Relaxed structures from a DFT study of SiH3 adsorbed on bare NiAl(110)

They can include metastable forms and reference structures, such as a clean host or a free molecule. Learned potentials proposed many of the starting structures, and made any amorphous part.

A slab (Al32H3Ni32Si), relaxed in rev-vdW-DF2 with the first 32 atoms held:
68
Lattice="11.5225 0 0 -5.7612 8.1476 0 0 0 23.1863" pbc="T T F"
Al 1.441 0 5.04
Al 4.321 0 5.04
Al 7.202 0 5.04
Al 10.082 0 5.04
Ni 0 2.037 5.04
Ni 2.88 2.037 5.04
Ni 5.761 2.037 5.04
Ni 8.641 2.037 5.04
Al -1.441 4.074 5.04
Al 1.441 4.074 5.04
Al 4.321 4.074 5.04
Al 7.202 4.074 5.04
Ni -2.88 6.111 5.04
Ni 0 6.111 5.04
Ni 2.88 6.111 5.04
Ni 5.761 6.111 5.04
Ni 0 0 7.078
Ni 2.88 0 7.078
Ni 5.761 0 7.078
Ni 8.641 0 7.078
Al -1.441 2.037 7.078
Al 1.441 2.037 7.078
Al 4.321 2.037 7.078
Al 7.202 2.037 7.078
Ni -2.88 4.074 7.078
Ni 0 4.074 7.078
Ni 2.88 4.074 7.078
Ni 5.761 4.074 7.078
Al -4.321 6.111 7.078
Al -1.441 6.111 7.078
Al 1.441 6.111 7.078
Al 4.321 6.111 7.078
Al 4.318 0 9.108
Ni 0.003 2.011 9.093
Ni 2.882 2.036 9.087
Ni 5.761 2.035 9.084
Ni 8.639 2.017 9.119
Al -1.439 4.081 9.104
Al 1.442 4.072 9.095
Al 4.321 4.066 9.105
Al 7.201 4.074 9.096
Ni -2.883 6.11 9.091
Ni 0.002 6.114 9.081
Ni 2.88 6.127 9.113
Ni 5.765 6.132 9.093
Al -4.324 8.147 9.137
Al 4.306 8.147 9.123
Al 7.218 0.001 9.159
Ni 2.9 -0.001 11.046
Ni 0.026 4.093 11.027
Ni 2.86 4.062 11.031
Ni 5.78 4.056 11.022
Ni 8.626 4.088 11.029
Ni -0.036 8.145 11.036
Ni 5.697 8.139 11.126
Ni 8.671 0.023 11.25
Al 1.441 2.029 11.237
Al -1.416 2.134 11.156
Al 7.179 2.055 11.227
Al 4.343 6.017 11.159
Al 1.428 6.104 11.221
Al 7.198 6.113 11.244
Al 4.321 2.044 11.254
Al -1.444 6.103 11.252
H 8.58 0.054 12.871
Si 4.473 8.116 13.064
H 10.385 1.142 13.99
H 4.492 6.91 13.962

A slab (Al32H3Ni32Si), relaxed in vdW-DF2 with the first 32 atoms held:
68
Lattice="11.7522 0 0 -5.8761 8.3101 0 0 0 23.6486" pbc="T T F"
Al 1.469 0 5.141
Al 4.407 0 5.141
Al 7.346 0 5.141
Al 10.283 0 5.141
Ni 0 2.078 5.141
Ni 2.938 2.078 5.141
Ni 5.876 2.078 5.141
Ni 8.814 2.078 5.141
Al -1.469 4.155 5.141
Al 1.469 4.155 5.141
Al 4.407 4.155 5.141
Al 7.346 4.155 5.141
Ni -2.938 6.233 5.141
Ni 0 6.233 5.141
Ni 2.938 6.233 5.141
Ni 5.876 6.233 5.141
Ni 0 0 7.219
Ni 2.938 0 7.219
Ni 5.876 0 7.219
Ni 8.814 0 7.219
Al -1.469 2.078 7.219
Al 1.469 2.078 7.219
Al 4.407 2.078 7.219
Al 7.346 2.078 7.219
Ni -2.938 4.155 7.219
Ni 0 4.155 7.219
Ni 2.938 4.155 7.219
Ni 5.876 4.155 7.219
Al -4.407 6.233 7.219
Al -1.469 6.233 7.219
Al 1.469 6.233 7.219
Al 4.407 6.233 7.219
Ni 0.009 6.24 9.248
Al 4.406 0 9.304
Ni -0.001 2.046 9.262
Ni 2.937 2.071 9.254
Ni 5.883 2.071 9.25
Ni 8.814 2.058 9.281
Al 4.408 4.139 9.293
Al -1.467 4.17 9.292
Al 1.47 4.151 9.286
Al 7.345 4.157 9.287
Ni -2.943 6.237 9.258
Ni 2.939 6.246 9.274
Ni 5.876 6.258 9.262
Al -4.42 8.308 9.343
Al 4.388 8.308 9.336
Al 7.373 0 9.369
Ni 2.918 4.14 11.265
Ni 5.894 4.134 11.256
Ni 0.026 4.176 11.262
Ni 8.801 4.171 11.264
Ni -2.921 8.309 11.286
Ni -0.03 8.306 11.279
Al -1.444 2.183 11.36
Al 4.429 6.13 11.364
Ni 5.791 8.295 11.419
Ni 8.839 0.026 11.531
Al 1.472 2.069 11.464
Al 4.409 2.081 11.486
Al 7.321 2.097 11.459
Al -1.472 6.228 11.484
Al 1.456 6.224 11.452
Al 7.343 6.232 11.471
H 8.882 0.044 13.255
Si 4.596 8.276 13.433
H 10.683 1.139 14.327
H 4.684 7.074 14.31

A slab (Al32H3Ni32Si), relaxed in RPBE with the first 32 atoms held:
68
Lattice="11.6665 0 0 -5.8332 8.2494 0 0 0 23.4761" pbc="T T F"
Al 1.459 0 5.104
Al 4.375 0 5.104
Al 7.292 0 5.104
Al 10.208 0 5.104
Ni 0 2.063 5.104
Ni 2.916 2.063 5.104
Ni 5.833 2.063 5.104
Ni 8.749 2.063 5.104
Al -1.459 4.125 5.104
Al 1.459 4.125 5.104
Al 4.375 4.125 5.104
Al 7.292 4.125 5.104
Ni -2.916 6.188 5.104
Ni 0 6.188 5.104
Ni 2.916 6.188 5.104
Ni 5.833 6.188 5.104
Ni 0 0 7.166
Ni 2.916 0 7.166
Ni 5.833 0 7.166
Ni 8.749 0 7.166
Al -1.459 2.063 7.166
Al 1.459 2.063 7.166
Al 4.375 2.063 7.166
Al 7.292 2.063 7.166
Ni -2.916 4.125 7.166
Ni 0 4.125 7.166
Ni 2.916 4.125 7.166
Ni 5.833 4.125 7.166
Al -4.375 6.188 7.166
Al -1.459 6.188 7.166
Al 1.459 6.188 7.166
Al 4.375 6.188 7.166
Al 4.372 0 9.227
Ni 0.002 2.036 9.204
Ni 8.749 2.043 9.228
Ni 2.918 2.062 9.197
Ni 5.833 2.06 9.194
Al -1.457 4.131 9.223
Al 1.459 4.123 9.215
Al 4.375 4.118 9.223
Al 7.291 4.125 9.216
Ni -2.919 6.186 9.2
Ni 0.002 6.191 9.19
Ni 2.917 6.202 9.222
Ni 5.835 6.21 9.204
Al 4.359 8.248 9.242
Al 7.308 0 9.278
Al -4.377 8.249 9.255
Ni 2.938 -0.001 11.196
Ni 0.023 4.142 11.178
Ni 2.898 4.117 11.181
Ni 5.85 4.11 11.172
Ni 8.736 4.135 11.179
Ni -0.038 8.247 11.186
Al 7.267 2.079 11.344
Al -1.433 2.15 11.289
Al 4.398 6.103 11.292
Al 1.444 6.181 11.339
Ni 5.767 8.241 11.28
Ni 8.777 0.023 11.41
Al 1.461 2.055 11.354
Al 4.374 2.07 11.372
Al -1.461 6.179 11.369
Al 7.289 6.189 11.361
H 8.701 0.053 13.046
Si 4.522 8.217 13.232
H 4.55 7.013 14.136
H 10.512 1.138 14.165
